Ti2GaSnGe2 (P1)

This crystal was derived from Ti2GaGe3 (Amm2; itself a constructed crystal) by replacing 33.3% of the Ge by Sn in an ordered pattern.

How was it computed?
Structure relaxed by r2SCAN in the program VASP. Relaxed separately: PBEsol (GPAW) and the machine-learned potential MACE-MPA-0.

Computing times, on virtual CPUs of a shared Intel Xeon server
Method | k-points | One run
r2SCAN (VASP) | 6×6×5 | not given
r2SCAN (GPAW) | 6×6×5 | 8.8 min on 8 CPUs
PBEsol (GPAW) | 6×6×5 | 2.6 min on 8 CPUs
MACE-MPA-0 | n/a | under 1 s on 1 CPU
One run is the wall time to compute the 12-atom cell from scratch, at fixed geometry with those k-points, plus any analysis of its bands, orbitals and charges, which differs between methods.

The density of states is a broadened average over interpolated bands, and can be 20% or more from the value at the Fermi level itself.

Where are the atoms?
data_Ti2GaSnGe2
_symmetry_space_group_name_H-M 'P1'
_symmetry_Int_Tables_number 1
_cell_length_a 5.337
_cell_length_b 5.342
_cell_length_c 7.489
_cell_angle_alpha 100.18
_cell_angle_beta 100.18
_cell_angle_gamma 90.59
loop_
_atom_site_label
_atom_site_fract_x
_atom_site_fract_y
_atom_site_fract_z
Ti1 0.0075 0.9924 0.0011
Ti2 0.4929 0.5071 0.9993
Ti3 0.3424 0.8448 0.4032
Ti4 0.8562 0.3592 0.4025
Ga1 0.1755 0.174 0.6984
Ga2 0.6747 0.674 0.6977
Ge1 0.8271 0.8347 0.3241
Sn1 0.3365 0.329 0.3315
Ge2 0.0087 0.519 0.0689
Ge3 0.5244 0.0138 0.0627
Ge4 0.1747 0.6766 0.7036
Sn2 0.6789 0.1749 0.7051

What does the calculation predict?
Property | r2SCAN | PBEsol | MACE-MPA-0
Formation energy (eV/atom) | −0.340 | −0.430 | −0.350
Volume per atom (Å³) | 17.22 | 16.83 | 17.14
Bulk modulus (GPa) | n/a | n/a | 114
Density of states within 0.4 eV of E_F (states/eV per atom) | 0.37 | 0.38 | n/a

It has no band gap in r2SCAN, and the states at the Fermi level are mainly Ti d.

What is known of its stability?
At 0 K, MACE-MPA-0 finds no imaginary vibration in a supercell of 48 atoms. Its r2SCAN energy of mixing from Ti2GaGe3 and Ti2GaSn3 in the Amm2 structure is +43 meV/atom.